Relaxed structures: amorphous As18Si11Te58.2Se12.8

A learned potential made each cell by melting and quenching, and set its density. DFT then relaxed only the atoms.

A cell of the glass (As14Se10Si9Te46), relaxed in r2SCAN-D3:
79
Lattice="13.9374 0 0 0 13.9374 0 0 0 13.9374" pbc="T T T"
Si 6.773 11.315 0.204
Te 1.588 12.782 0.316
Si 0.183 9.354 0.416
Te 8.957 0.49 0.51
Te 12.877 13.486 0.549
Te 12.666 3.908 0.599
Se 5.402 2.717 1.026
Te 11.856 10.228 1.112
Si 6.338 0.648 1.244
Te 9.178 3.739 1.167
Te 11.189 7.499 1.768
Te 1.287 4.036 1.88
Te 3.692 7.701 1.962
Se 6.963 10.643 2.37
Te 1.498 9.38 2.563
Se 9.699 13.358 2.78
Te 11.876 2.446 3.441
Te 7.507 4.877 3.362
Se 6.297 0.328 3.485
Te 3.733 5.45 3.535
Si 7.727 12.447 3.551
Te 3.003 13.465 3.687
As 9.57 8.023 3.82
Se 0.46 13.191 3.805
Si 0.049 3.667 4.087
As 3.268 2.069 4.457
As 9.781 5.618 4.503
Se 13.447 5.697 5.027
Te 11.571 8.832 5.323
Te 6.942 9.031 5.487
Te 6.062 6.039 5.634
Te 2.709 9.996 5.613
Si 0.092 0.38 5.76
Te 11.579 1.003 5.841
As 1.255 2.477 5.751
Te 8.065 11.765 5.883
As 1.529 6.257 6.287
Te 4.45 1.194 6.663
Te 8.703 5.815 6.886
Te 0.806 8.674 7.053
As 4.229 11.097 7.406
Si 5.725 9.299 7.683
Te 0.636 12.883 7.711
Te 10.324 8.828 7.821
Se 4.361 3.391 7.945
Te 8.747 2.522 8.151
Se 4.774 7.291 8.184
Te 12.607 4.719 8.457
Te 11.632 13.229 8.553
As 1.109 5.625 8.672
As 2.118 3.307 8.884
Te 8.74 13.934 9.297
Te 11.697 10.584 9.422
Te 7.16 10.349 9.534
As 3.093 10.656 9.505
Te 5.22 13.884 9.719
As 7.889 4.078 10.051
Te 2.427 0.201 10.314
Te 3.625 8.178 10.343
Te 8.514 7.909 10.716
As 5.041 11.515 10.763
Si 12.286 5.252 10.894
Te 2.954 4.122 11.262
Te 13.097 7.599 11.388
Te 11.189 1.981 11.499
Te 9.814 5.385 11.583
Te 7.245 2.214 11.737
Te 12.461 13.498 11.686
As 13.321 3.414 12.038
Te 1.199 10.71 12.463
Te 2.478 1.661 12.633
Te 8.811 11.971 12.885
Te 5.961 5.923 13.057
Se 5.829 9.445 13.186
As 7.723 7.909 13.283
Te 2.541 6.653 13.476
Si 7.079 3.758 13.739
As 13.869 7.045 13.839
Se 5.235 13.054 13.895

A cell of the glass (As14Se10Si9Te46), relaxed in r2SCAN-D3:
79
Lattice="13.9374 0 0 0 13.9374 0 0 0 13.9374" pbc="T T T"
Te 2.347 7.536 0.22
Te 6.919 7.819 0.216
Te 5.414 5.468 0.408
Si 9.995 0.575 0.644
Se 0.847 12.683 0.758
Te 12.253 9.833 0.871
Se 8.038 1.67 1.127
Te 3.529 2.234 1.146
As 9.784 10.461 1.458
Te 4.577 12.878 1.514
Te 13.17 2.427 1.579
Te 2.086 4.652 1.709
Te 12.291 5.787 1.911
Te 11.557 0.326 2.631
As 7.188 8.87 2.613
Te 1.45 8.32 2.671
As 12.71 8.254 2.85
As 2.333 12.411 2.788
Te 7.018 12.301 2.996
Te 8.781 5.193 3.201
As 7.948 0.813 3.4
As 9.249 7.707 3.5
Te 5.175 7.535 3.59
Te 9.936 11.742 3.721
Te 5.722 2.044 3.972
Te 2.363 0.546 4.32
Te 3.018 4.887 4.294
Te 13.714 11.26 5.005
Te 7.442 4.477 5.521
Se 0.852 5.087 5.628
Te 4.102 11.05 5.569
Te 11.373 2.84 5.747
Si 5.27 8.775 5.783
Te 0.018 13.902 5.775
Si 8.887 7.976 5.878
Te 11.345 5.605 6.312
Se 7.34 9.625 6.323
Si 1.735 10.653 6.462
Se 8.438 0.115 6.695
Te 6.135 1.366 6.757
Se 1.282 8.459 6.867
Te 11.006 8.903 6.98
Te 0.853 3 7.134
As 8.82 5.965 7.116
Se 4.695 7.139 7.32
Si 10.102 1.515 7.518
Te 3.621 3.443 7.611
Si 3.01 8.274 8.381
Te 11.574 13.551 8.368
Si 2.036 11.563 8.6
Te 2.676 0.013 9.061
Te 9.456 3.127 9.307
Si 10.978 7.897 9.383
As 3.815 10.245 9.415
Te 5.435 13.602 9.377
Te 12.515 5.888 9.488
Te 13.262 1.253 9.85
Se 0.365 10.913 10.038
As 4.028 2.998 10.2
Te 5.741 4.946 10.26
Se 2.185 7.279 10.29
Te 8.908 7.019 10.544
Te 7.372 10.547 10.521
Si 2.044 9.53 10.844
Te 11.385 9.848 10.918
Te 8.931 1.239 11.226
Te 1.781 3.713 11.525
As 9.072 9.224 11.997
As 12.459 0.079 12.115
Te 5.631 13.777 12.13
Te 13.112 6.31 12.181
Te 6.882 3.967 12.566
Te 5.77 11.047 12.697
As 2.475 1.527 12.789
As 10.949 1.917 12.84
Se 1.916 9.906 13.049
Te 9.713 12.255 13.471
Te 10.727 6.127 13.626
As 0.303 0.823 13.77

A cell of the glass (As14Se10Si8Te45), relaxed in r2SCAN-D3:
77
Lattice="13.8262 0 0 0 13.8262 0 0 0 13.8262" pbc="T T T"
Se 10.571 5.052 0.138
Te 6.859 10.133 0.201
Si 12.731 5.661 0.67
Se 7.714 0.206 0.789
Te 13.078 8.143 0.98
Te 4.281 2.608 1.118
Te 3.619 8.729 1.357
Si 6.526 12.274 1.538
Si 11.103 1.175 1.647
Te 6.094 4.697 1.58
As 9.034 9.578 1.634
As 9.914 12.872 1.614
Se 4.282 12.753 1.681
Si 0.488 3.13 1.873
Te 13.549 0.757 2.219
Te 1.619 7.079 2.315
Se 12.307 11.551 2.349
Te 8.518 7.071 2.389
Te 12.817 4.815 3.039
Te 2.632 3.073 3.22
Te 10.057 2.738 3.402
Se 6.936 11.627 3.717
As 6.404 1.416 3.845
Si 4.768 12.346 3.897
Te 6.469 7.736 4.07
Se 11.479 12.261 4.468
Te 6.297 3.961 4.647
Te 3.094 10.611 4.566
Te 8.784 0.771 4.823
Se 4.797 0.314 5.315
Te 2.836 6.687 5.343
Se 9.71 9.538 5.321
Te 11.047 6.022 6.019
Te 13.551 9.177 6.029
Te 13.27 11.995 6.218
As 7.781 8.404 6.274
Te 13.044 1.72 6.363
Si 11.242 8.474 6.639
Te 0.584 5.835 6.665
As 8.546 6.072 6.732
As 1.224 3.234 7.147
Te 4.24 10.309 7.076
Te 4.92 4.136 7.172
Te 4.675 7.516 7.287
Te 7.861 12.038 7.76
Te 2.586 13.258 8.396
As 12.864 0.812 8.818
Si 9.219 6.615 8.917
Te 6.78 3.602 9.135
Te 10.588 8.76 9.099
Te 6.42 0.865 9.307
Te 10.232 1.132 9.307
As 10.038 12.306 9.251
Se 0.704 10.348 9.59
As 3.713 1.46 9.671
Te 0.543 2.93 9.682
Te 6.444 10.667 9.665
Te 10.354 4.604 9.906
Te 2.723 5.398 10.114
Te 6.964 7.03 10.072
Te 0.239 6.551 10.517
Si 1.96 12.011 10.488
As 3.338 8.493 10.947
Te 8.627 11.724 11.427
As 0.97 8.878 11.53
Te 3.873 10.995 11.849
Se 3.614 0.78 11.89
As 10.306 6.373 11.971
Te 0.873 13.602 12.174
As 7.843 6.651 12.528
Te 7.112 4.158 12.812
Te 10.967 1.73 12.961
Te 3.999 7.039 13.009
Te 12.855 11.573 13.015
As 10.61 12.948 13.016
Te 0.663 4.183 13.396
Te 10.522 9.098 13.381

A cell of the glass (As14Se10Si9Te46), relaxed in r2SCAN-D3:
79
Lattice="13.9374 0 0 0 13.9374 0 0 0 13.9374" pbc="T T T"
Te 7.089 8.243 0.113
Te 8.817 2.491 0.267
Se 6.082 11.577 0.349
Se 2.435 1.881 0.368
Se 13.448 9.644 0.731
Te 9.879 6.033 1.042
Te 5.874 0.089 1.137
Si 1.725 9.845 1.227
As 9.498 0.101 1.262
Te 0.536 5.575 1.277
Te 12.07 4.35 1.695
Se 2.514 11.964 1.654
Te 11.984 0.562 2.028
Te 10.134 10.454 2.333
Te 3.121 2.184 2.81
Si 12.517 9.854 2.813
Te 7.359 2.909 3.08
Se 2.34 8.641 3.061
Te 8.43 5.468 3.334
Si 0.753 7.001 3.327
Te 3.997 5.122 3.53
Te 0.735 2.232 3.931
Te 13.674 11.738 4.083
Te 12.517 7.773 4.285
Te 6.878 8.397 4.252
Te 6.612 11.238 4.535
Te 10.845 0.675 4.564
Te 9.945 10.444 5.083
Te 3.951 11.582 5.118
Te 1.925 5.717 5.19
Te 11.399 4.005 5.531
Te 5.519 3.667 5.553
As 11.703 12.35 5.678
Te 7.406 13.668 6.401
Te 1.472 13.867 6.419
As 1.172 10.147 6.699
Te 9.604 5.715 6.803
Te 6.234 7.518 6.774
Se 7.557 2.252 7.321
As 11.726 2.326 7.588
Te 3.621 4.222 7.611
As 4.328 11.209 7.692
Te 0.502 2.14 7.78
Te 12.797 9.995 8.027
Te 13.797 5.565 8.1
Te 7.783 9.645 8.065
Te 2.253 8.242 8.228
As 1.994 11.962 8.231
Si 5.754 13.056 8.254
Se 4.385 0.927 8.602
Si 6.211 2.144 9.202
As 10.012 5.212 9.343
As 12.112 3.942 9.415
Te 5.592 4.56 9.681
Te 9.321 11.744 9.664
As 10.969 7.516 9.759
Te 11.817 13.653 9.792
Si 13.302 7.063 10.049
As 0.476 9.148 9.959
As 7.826 7.957 10.121
As 6.878 12.481 10.333
Te 5.248 8.036 10.525
Te 0.249 1.061 10.773
Te 7.377 1.015 11.116
Te 2.337 5.239 11.185
Se 7.423 5.041 11.93
Te 3.537 13.186 11.906
Se 13.834 5.966 11.966
As 8.495 9.447 12.036
Si 11.377 0.136 12.247
Te 10.832 8.231 12.269
Te 10.958 2.674 12.416
Si 5.922 6.583 12.521
Te 2.969 9.306 13.045
As 4.557 1.35 13.101
Se 9.662 12.827 13.095
Te 13.61 13.546 13.225
Te 3.844 5.438 13.501
Si 3.859 11.544 13.77

A cell of the glass (As14Se10Si8Te45), relaxed in r2SCAN-D3:
77
Lattice="13.8262 0 0 0 13.8262 0 0 0 13.8262" pbc="T T T"
Te 5.803 0.662 0.306
As 5.514 8.62 0.42
Si 8.465 6.521 0.794
Te 13.553 12.234 0.791
As 2.3 1.144 0.914
Te 2.52 6.059 0.923
Te 13.507 1.897 1.053
Se 7.83 8.683 1.05
As 7.975 13.353 1.28
Se 9.301 3.318 1.553
Te 13.09 6.25 1.604
Te 0.049 9.587 1.691
Te 4.728 10.632 1.934
Te 6.83 4.989 2.063
Te 10.445 6.76 2.368
Te 3.369 2.969 2.49
Te 4.762 6.98 2.457
Si 8.628 1.376 2.637
Te 2.385 13.119 2.803
Te 10.057 10.775 2.914
Te 13.456 3.893 3.003
Te 10.828 0.768 3.749
Si 12.375 10.142 3.652
As 3.203 1.227 4.424
Te 7.026 1.757 4.548
Te 7.181 12.851 4.761
Se 13.168 11.887 4.93
As 9.844 12.47 4.943
Te 8.431 7.922 4.968
Te 0.697 1.498 5.181
Se 12.58 8.452 5.206
Te 3.257 4.971 5.275
Te 10.336 4.283 5.451
As 2.481 9.109 5.884
Se 4.675 10.177 6.18
As 1.326 3.697 6.501
Si 9.258 6.219 6.615
Si 13.049 10.251 6.562
As 8.105 9.767 6.776
Te 10.883 0.738 7.391
As 5.997 8.558 7.374
Te 2.408 7.017 7.478
As 1.342 10.53 7.59
As 10.917 3.331 7.838
Te 7.209 5.38 7.806
Se 2.626 2.179 7.89
Te 5.42 0.492 8.032
Se 10.836 7.08 8.037
Se 11.469 10.788 8.175
Si 9.867 9.131 8.353
As 4.108 3.949 8.541
Te 7.483 12.747 8.977
Te 8.605 3.403 9.182
Te 1.031 8.715 9.466
Te 0.091 5.185 9.85
Te 5.786 9.03 9.957
Te 10.421 0.362 10.192
Te 5.351 2.441 10.305
As 2.522 4.575 10.338
Si 5.845 11.495 10.42
Te 3.703 12.818 10.389
Te 9.151 9.369 10.774
As 3.892 6.506 11.001
Te 13.046 0.515 11.138
Te 13.298 11.678 11.82
Te 2.374 2.429 11.859
Te 11.345 6.021 11.932
Te 11.591 8.823 11.932
Te 8.51 5.723 12.197
Te 13.74 3.879 12.446
Te 5.376 4.954 12.454
Se 6.676 11.161 12.549
Te 2.309 7.826 12.67
Se 2.997 11.817 12.691
Te 9.365 2.587 12.817
Te 10.081 0.003 13.583
Si 4.964 12.13 13.735

A cell of the glass (As14Se10Si9Te46), relaxed in r2SCAN-D3:
79
Lattice="13.9374 0 0 0 13.9374 0 0 0 13.9374" pbc="T T T"
As 11.658 8.9 0.351
Te 4.493 3.847 0.85
As 9.273 8.544 0.871
Si 6.181 5.737 1.069
Se 8.308 13.918 1.145
Si 7.653 11.738 1.207
Se 5.373 11.665 1.362
Te 13.452 2.435 1.464
Te 12.32 11.085 1.684
Te 12.381 6.873 1.869
Te 5.429 7.93 2.032
As 7.708 2.817 2.374
As 8.08 5.2 2.382
Te 1.902 9.265 2.767
Te 2.745 13.609 3.12
Te 5.209 2.592 3.182
Se 8.621 11.164 3.224
Si 9.129 13.4 3.229
Te 11.553 0.146 3.478
Si 13.688 8.198 3.547
As 5.251 12.855 3.467
Te 12.145 10.05 4.246
Te 1.329 11.641 4.371
Si 8.622 2.492 4.541
Si 7.225 5.875 4.51
Te 4.901 6.88 4.538
Te 11.134 2.744 4.632
Te 8.973 7.714 4.703
Se 5.032 10.736 4.656
Se 8.073 0.336 5.085
Se 1.523 3.117 5.109
Te 0.34 6.735 5.499
Te 7.392 3.962 6.201
Te 0.591 0.93 6.271
As 3.416 3.922 6.34
Se 10.606 5.352 6.433
As 7.793 9.035 6.646
Te 3.636 11.388 6.638
Te 9.733 10.826 6.721
As 12.023 7.299 6.753
Te 12.74 12.411 6.907
Te 4.306 1.745 7.425
Te 2.628 7.63 8.266
As 13.374 10.246 8.257
Te 10.674 0.636 8.404
As 11.703 4.308 8.356
Te 2.292 4.921 8.519
As 0.447 2.137 8.63
Te 5.858 10.851 8.57
Te 8.408 12.367 8.646
Te 6.274 6.188 8.786
Te 8.474 7.813 8.862
Se 12.624 6.456 8.951
As 2.524 0.808 9.104
Se 7.221 1.346 9.636
Te 1.493 11.206 9.556
As 12.939 0.402 9.756
Te 9.66 4.369 10.043
As 4.571 7.798 10.037
Si 9.345 1.881 10.225
Te 11.654 9.736 10.197
Te 5.635 3.15 10.857
Te 5.181 12.241 10.854
Te 3.477 1.683 11.496
Si 12.303 1.679 11.731
Te 3.65 5.973 11.785
Te 12.709 4.206 11.916
Si 0.65 10.667 11.878
Te 12.262 11.697 12.104
Te 0.348 8.154 12.172
Se 10.113 1.167 12.251
Te 4.177 10.028 12.348
Te 6.834 6.336 12.624
Te 9.587 6.652 13.042
Te 8.357 10.385 13.158
Te 2.299 11.74 13.428
Te 13.662 0.443 13.492
Te 0.895 4.102 13.716
Te 2.527 7.708 13.848
